Relaxed structures: BaCrNiAs2

Superlattices of BaCrNiAs2 and BaWNiAs2 were built with (110) interfaces. Each has n planes of Cr and then n of W, and n was varied. Each stands free: its atoms and lattice relaxed, so the two kinds of layer share one in-plane lattice. The two pure crystals are given unstrained, in the same structure.

Ba2CrWNi2As4 (C222), 2 + 2 superlattice, spin-polarized, relaxed in PBEsol (VASP):
{"group": "C222", "cell": {"a": 5.575, "b": 13.119, "c": 11.149}, "sites": [["As", "4g", 0, 0.1464, 0], ["As", "4h", 0, 0.1396, 0.5], ["As", "8l", 0.0026, 0.3561, 0.7512], ["Ba", "2b", 0, 0.5, 0], ["Ba", "2c", 0, 0.5, 0.5], ["Ba", "4i", 0, 0, 0.2468], ["Cr", "4k", 0.25, 0.25, 0.8765], ["Ni", "4k", 0.25, 0.25, 0.1246], ["Ni", "4k", 0.25, 0.25, 0.626], ["W", "4k", 0.25, 0.25, 0.3754]]}
